Relaxed surfaces of Y2Pt4Ga3 (Cmce)

Miller indices refer to the conventional cell with roughly a = 5.6 Å, b = 15.3 Å, c = 7.6 Å. A slab's termination, or an adsorbate's site, needn't be the most stable one. Unless it was free, the lattice is the bulk crystal's, which may come from another functional.

A (021) slab with O2H added as an adsorbate (24 Ga, 1 H, 2 O, 32 Pt and 16 Y atoms), relaxed in RPBE with the first 49 atoms held:
75
Lattice="11.2478 0 0 2.8483 10.9561 0 0 0 26.1855" pbc="T T F"
Ga 11.186 0.02 6.769
Pt 2.239 0.91 7.281
Pt 2.931 3.702 7.343
Pt 3.572 6.289 7.35
Pt 4.328 9.064 7.283
Ga 7.815 2.403 7.404
Ga 8.579 5.021 7.392
Ga 9.363 7.868 7.4
Ga 9.974 10.495 7.415
Pt 5.302 1.52 7.491
Pt 6.817 7.017 7.495
Y 11.376 3.014 7.973
Y 12.72 8.259 7.971
Pt 9.338 0.516 8.422
Y 5.619 4.394 8.5
Y 7.086 9.842 8.492
Pt 10.75 5.959 8.567
Ga 3.35 2.061 9.206
Ga 4.814 7.507 9.171
Pt 8.409 3.65 9.716
Y 2.418 5.213 9.798
Pt 9.818 9.149 9.761
Y 3.892 10.689 9.759
Y 6.595 1.21 10.114
Y 8.043 6.677 10.117
Ga 10.036 1.77 10.64
Ga 12.177 10.014 10.634
Ga 10.746 4.481 10.722
Ga 11.468 7.269 10.716
Pt 2.678 8.096 10.91
Pt 1.257 2.576 10.951
Pt 5.77 8.74 11.15
Pt 3.628 0.515 11.178
Pt 4.342 3.269 11.177
Pt 5.054 5.982 11.151
Ga 6.663 4.117 11.827
Ga 8.057 9.601 11.859
Pt 8.244 2.247 12.508
Pt 8.95 4.978 12.536
Pt 9.666 7.736 12.534
Pt 10.379 10.449 12.509
Pt 10.615 0.186 12.735
Pt 12.043 5.622 12.775
Ga 1.836 0.991 13.046
Ga 3.252 6.449 12.97
Ga 3.974 9.237 12.964
Ga 2.543 3.704 13.051
Y 5.277 1.552 13.571
Y 6.677 7.041 13.569
Y 10.841 3.033 13.934
Pt 4.912 4.569 13.924
Y 12.309 8.487 13.924
Pt 6.317 10.062 13.957
Ga 8.532 0.687 14.477
Ga 9.983 6.179 14.478
Pt 4.042 7.774 15.098
Y 7.645 3.85 15.179
Y 9.094 9.339 15.162
Pt 2.531 2.247 15.263
Y 3.365 10.689 15.716
Pt 6.561 1.234 16.186
Y 2.069 5.563 16.169
Pt 7.987 6.675 16.185
Ga 4.037 0.362 16.277
Ga 4.752 3.225 16.258
Ga 5.457 5.857 16.253
Ga 6.198 8.676 16.305
Pt 9.635 1.8 16.422
Pt 10.239 4.613 16.394
Pt 10.962 7.48 16.358
Pt 11.812 10.002 16.35
Ga 11.906 2.736 16.872
O 1.71 5.116 18.223
O 2.683 6.272 18.351
H 2.089 6.975 18.685

A (021) slab with O2H added as an adsorbate (24 Ga, 1 H, 2 O, 32 Pt and 16 Y atoms), relaxed in RPBE with the first 49 atoms held:
75
Lattice="11.2478 0 0 2.8483 10.9561 0 0 0 26.1855" pbc="T T F"
Ga 11.186 0.02 6.769
Pt 2.239 0.91 7.281
Pt 2.931 3.702 7.343
Pt 3.572 6.289 7.35
Pt 4.328 9.064 7.283
Ga 7.815 2.403 7.404
Ga 8.579 5.021 7.392
Ga 9.363 7.868 7.4
Ga 9.974 10.495 7.415
Pt 5.302 1.52 7.491
Pt 6.817 7.017 7.495
Y 11.376 3.014 7.973
Y 12.72 8.259 7.971
Pt 9.338 0.516 8.422
Y 5.619 4.394 8.5
Y 7.086 9.842 8.492
Pt 10.75 5.959 8.567
Ga 3.35 2.061 9.206
Ga 4.814 7.507 9.171
Pt 8.409 3.65 9.716
Y 2.418 5.213 9.798
Pt 9.818 9.149 9.761
Y 3.892 10.689 9.759
Y 6.595 1.21 10.114
Y 8.043 6.677 10.117
Ga 10.036 1.77 10.64
Ga 12.177 10.014 10.634
Ga 10.746 4.481 10.722
Ga 11.468 7.269 10.716
Pt 2.678 8.096 10.91
Pt 1.257 2.576 10.951
Pt 5.77 8.74 11.15
Pt 3.628 0.515 11.178
Pt 4.342 3.269 11.177
Pt 5.054 5.982 11.151
Ga 6.663 4.117 11.827
Ga 8.057 9.601 11.859
Pt 8.244 2.247 12.508
Pt 8.95 4.978 12.536
Pt 9.666 7.736 12.534
Pt 10.379 10.449 12.509
Pt 10.615 0.186 12.735
Pt 12.043 5.622 12.775
Ga 1.836 0.991 13.046
Ga 3.252 6.449 12.97
Ga 3.974 9.237 12.964
Ga 2.543 3.704 13.051
Y 5.277 1.552 13.571
Y 6.677 7.041 13.569
Y 10.844 3.012 13.937
Pt 4.899 4.567 13.923
Y 12.31 8.513 13.905
Pt 6.307 10.065 14
Ga 8.565 0.688 14.456
Ga 9.953 6.199 14.5
Pt 4.011 7.735 15.114
Y 7.643 3.88 15.166
Y 9.097 9.322 15.176
Pt 2.554 2.28 15.253
Y 2.015 5.468 15.724
Y 3.38 10.625 15.96
Pt 6.603 1.262 16.19
Pt 7.961 6.67 16.192
Ga 4.086 0.387 16.273
Ga 4.762 3.22 16.274
Ga 5.391 5.835 16.289
Pt 11.142 7.432 16.348
Ga 6.206 8.642 16.3
Pt 11.681 10.042 16.348
Pt 9.562 1.933 16.373
Pt 10.395 4.679 16.44
Ga 11.945 2.762 16.889
O 3.791 10.951 18.038
O 1.008 1.329 18.675
H 11.453 1.299 19.237

A (021) slab with O2H added as an adsorbate (24 Ga, 1 H, 2 O, 32 Pt and 16 Y atoms), relaxed in RPBE with the first 49 atoms held:
75
Lattice="11.2478 0 0 2.8483 10.9561 0 0 0 26.1855" pbc="T T F"
Ga 11.186 0.02 6.769
Pt 2.239 0.91 7.281
Pt 2.931 3.702 7.343
Pt 3.572 6.289 7.35
Pt 4.328 9.064 7.283
Ga 7.815 2.403 7.404
Ga 8.579 5.021 7.392
Ga 9.363 7.868 7.4
Ga 9.974 10.495 7.415
Pt 5.302 1.52 7.491
Pt 6.817 7.017 7.495
Y 11.376 3.014 7.973
Y 12.72 8.259 7.971
Pt 9.338 0.516 8.422
Y 5.619 4.394 8.5
Y 7.086 9.842 8.492
Pt 10.75 5.959 8.567
Ga 3.35 2.061 9.206
Ga 4.814 7.507 9.171
Pt 8.409 3.65 9.716
Y 2.418 5.213 9.798
Pt 9.818 9.149 9.761
Y 3.892 10.689 9.759
Y 6.595 1.21 10.114
Y 8.043 6.677 10.117
Ga 10.036 1.77 10.64
Ga 12.177 10.014 10.634
Ga 10.746 4.481 10.722
Ga 11.468 7.269 10.716
Pt 2.678 8.096 10.91
Pt 1.257 2.576 10.951
Pt 5.77 8.74 11.15
Pt 3.628 0.515 11.178
Pt 4.342 3.269 11.177
Pt 5.054 5.982 11.151
Ga 6.663 4.117 11.827
Ga 8.057 9.601 11.859
Pt 8.244 2.247 12.508
Pt 8.95 4.978 12.536
Pt 9.666 7.736 12.534
Pt 10.379 10.449 12.509
Pt 10.615 0.186 12.735
Pt 12.043 5.622 12.775
Ga 1.836 0.991 13.046
Ga 3.252 6.449 12.97
Ga 3.974 9.237 12.964
Ga 2.543 3.704 13.051
Y 5.277 1.552 13.571
Y 6.677 7.041 13.569
Y 10.858 3.034 13.928
Pt 4.92 4.586 13.94
Y 12.31 8.465 13.978
Pt 6.316 10.054 13.963
Ga 8.55 0.682 14.465
Ga 10.017 6.182 14.474
Y 7.675 3.847 15.119
Pt 4.018 7.835 15.103
Y 9.089 9.335 15.157
Pt 2.45 2.13 15.268
Y 3.305 10.715 15.729
Ga 4.645 3.147 16.135
Pt 6.559 1.281 16.192
Ga 5.471 5.966 16.162
Pt 7.99 6.637 16.221
Ga 4.034 0.332 16.306
Ga 6.185 8.698 16.317
Pt 9.606 1.842 16.42
Pt 10.204 4.647 16.415
Pt 10.862 7.509 16.391
Pt 11.737 10.04 16.369
Y 2.375 5.592 16.588
Ga 11.882 2.803 16.87
O 4.366 4.742 17.223
O 1.745 6.229 18.38
H 12.681 6.563 19.228

A (021) slab (24 Ga, 32 Pt and 16 Y atoms), relaxed in RPBE with the first 49 atoms held:
72
Lattice="11.2478 0 0 2.8483 10.9561 0 0 0 26.1855" pbc="T T F"
Ga 11.186 0.02 6.769
Pt 2.239 0.91 7.281
Pt 2.931 3.702 7.343
Pt 3.572 6.289 7.35
Pt 4.328 9.064 7.283
Ga 7.815 2.403 7.404
Ga 8.579 5.021 7.392
Ga 9.363 7.868 7.4
Ga 9.974 10.495 7.415
Pt 5.302 1.52 7.491
Pt 6.817 7.017 7.495
Y 11.376 3.014 7.973
Y 12.72 8.259 7.971
Pt 9.338 0.516 8.422
Y 5.619 4.394 8.5
Y 7.086 9.842 8.492
Pt 10.75 5.959 8.567
Ga 3.35 2.061 9.206
Ga 4.814 7.507 9.171
Pt 8.409 3.65 9.716
Y 2.418 5.213 9.798
Pt 9.818 9.149 9.761
Y 3.892 10.689 9.759
Y 6.595 1.21 10.114
Y 8.043 6.677 10.117
Ga 10.036 1.77 10.64
Ga 12.177 10.014 10.634
Ga 10.746 4.481 10.722
Ga 11.468 7.269 10.716
Pt 2.678 8.096 10.91
Pt 1.257 2.576 10.951
Pt 5.77 8.74 11.15
Pt 3.628 0.515 11.178
Pt 4.342 3.269 11.177
Pt 5.054 5.982 11.151
Ga 6.663 4.117 11.827
Ga 8.057 9.601 11.859
Pt 8.244 2.247 12.508
Pt 8.95 4.978 12.536
Pt 9.666 7.736 12.534
Pt 10.379 10.449 12.509
Pt 10.615 0.186 12.735
Pt 12.043 5.622 12.775
Ga 1.836 0.991 13.046
Ga 3.252 6.449 12.97
Ga 3.974 9.237 12.964
Ga 2.543 3.704 13.051
Y 5.277 1.552 13.571
Y 6.677 7.041 13.569
Y 10.829 3.028 13.923
Pt 4.901 4.569 13.926
Y 12.303 8.507 13.886
Pt 6.312 10.064 13.963
Ga 8.524 0.701 14.479
Ga 9.918 6.209 14.51
Pt 3.974 7.76 15.118
Y 7.636 3.873 15.192
Y 9.102 9.325 15.186
Pt 2.538 2.249 15.261
Y 1.992 5.464 15.714
Y 3.341 10.707 15.712
Pt 6.568 1.24 16.191
Pt 7.914 6.695 16.187
Ga 4.053 0.356 16.277
Ga 4.749 3.223 16.27
Ga 5.366 5.852 16.283
Pt 11.142 7.431 16.336
Ga 6.148 8.694 16.29
Pt 11.792 10.015 16.34
Pt 9.638 1.851 16.402
Pt 10.389 4.655 16.401
Ga 11.936 2.745 16.91
